Relaxed structures: In0.125Ga0.875As0.1875Sb0.8125/In0.5Al0.5As0.5Sb0.5 on GaSb(001)

Each layer is strained to the substrate's lattice, and an alloy is one quasirandom cell.

A superlattice of the two layers (Al12As17Ga20In16Sb31), relaxed in r2SCAN:
96
Lattice="8.6394 0 0 0 8.6394 0 0 0 36.4412" pbc="T T T"
In 8.637 0.028 0.724
Ga 8.597 4.274 0.695
Ga 4.354 4.381 0.767
Ga 4.34 8.585 0.778
Sb 2.121 4.229 2.206
Sb 2.227 0.083 2.331
Sb 6.517 4.338 2.329
Sb 6.436 8.616 2.403
Ga 2.078 2.189 3.876
Ga 6.561 2.175 3.871
In 2.069 6.444 3.89
Ga 6.567 6.461 3.931
Sb 4.32 2.179 5.321
As 8.637 2.165 5.292
Sb 4.396 6.467 5.444
As 8.554 6.478 5.402
Ga 8.623 0.021 6.7
Ga 8.621 4.302 6.7
Ga 4.329 0.049 6.879
Ga 4.331 4.276 6.882
Sb 2.11 0.026 8.314
Sb 6.527 0.04 8.334
Sb 2.125 4.303 8.294
Sb 6.513 4.288 8.314
Ga 2.162 6.471 9.8
Ga 6.486 6.469 9.794
Ga 2.069 2.18 9.88
Ga 6.582 2.182 9.884
Sb 4.342 2.153 11.341
As 8.634 2.253 11.261
Sb 0.001 6.392 11.285
Sb 4.33 6.486 11.362
In 8.619 0.108 12.768
Ga 8.632 4.209 12.77
Ga 4.363 0.019 12.918
Ga 4.342 4.299 12.884
Sb 2.127 4.223 14.32
Sb 2.201 0.101 14.403
Sb 6.527 4.294 14.391
Sb 6.468 0.014 14.521
Ga 2.085 2.181 15.978
Ga 6.562 2.197 16.014
Ga 6.574 6.435 15.972
In 2.074 6.464 15.969
As 0.019 2.244 17.39
Sb 4.307 2.172 17.45
As 8.546 6.397 17.465
Sb 4.416 6.481 17.508
Al 0.055 4.31 18.804
In 8.608 0.015 18.902
Al 4.343 0.026 19.014
Al 4.248 4.308 18.982
As 2.116 4.34 20.219
As 2.247 8.617 20.31
As 6.382 0.065 20.421
Sb 6.512 4.232 20.378
In 2.17 2.183 21.767
In 2.222 6.451 21.841
Al 6.454 2.041 21.871
In 6.4 6.55 21.974
Sb 8.572 2.102 23.417
Sb 4.377 2.226 23.481
As 4.271 6.422 23.529
Sb 0.037 6.527 23.556
Al 4.335 4.433 24.973
In 8.587 4.269 25.142
In 4.26 8.561 25.095
In 0.092 0.052 25.279
Sb 2.29 4.237 26.635
Sb 6.315 4.361 26.749
As 2.233 0.067 26.771
Sb 6.44 8.605 26.858
Al 2.32 2.069 28.177
Al 6.308 2.187 28.282
In 2.193 6.53 28.258
Al 6.445 6.45 28.398
Sb 0.03 2.243 29.579
As 4.277 2.124 29.712
As 8.573 6.407 29.694
As 4.386 6.513 29.789
Al 4.232 4.313 30.983
Al 4.329 0.009 31.121
Al 0.1 4.414 31.12
In 8.607 8.583 31.198
As 2.225 4.368 32.41
Sb 6.424 4.257 32.482
As 2.291 8.605 32.515
As 6.328 0.045 32.604
In 2.231 2.192 33.938
Al 6.41 2.075 33.987
In 2.334 6.456 34.064
In 6.31 6.519 34.143
Sb 8.557 2.226 35.49
Sb 0.021 6.395 35.611
Sb 4.408 2.158 35.705
As 4.303 6.486 35.852
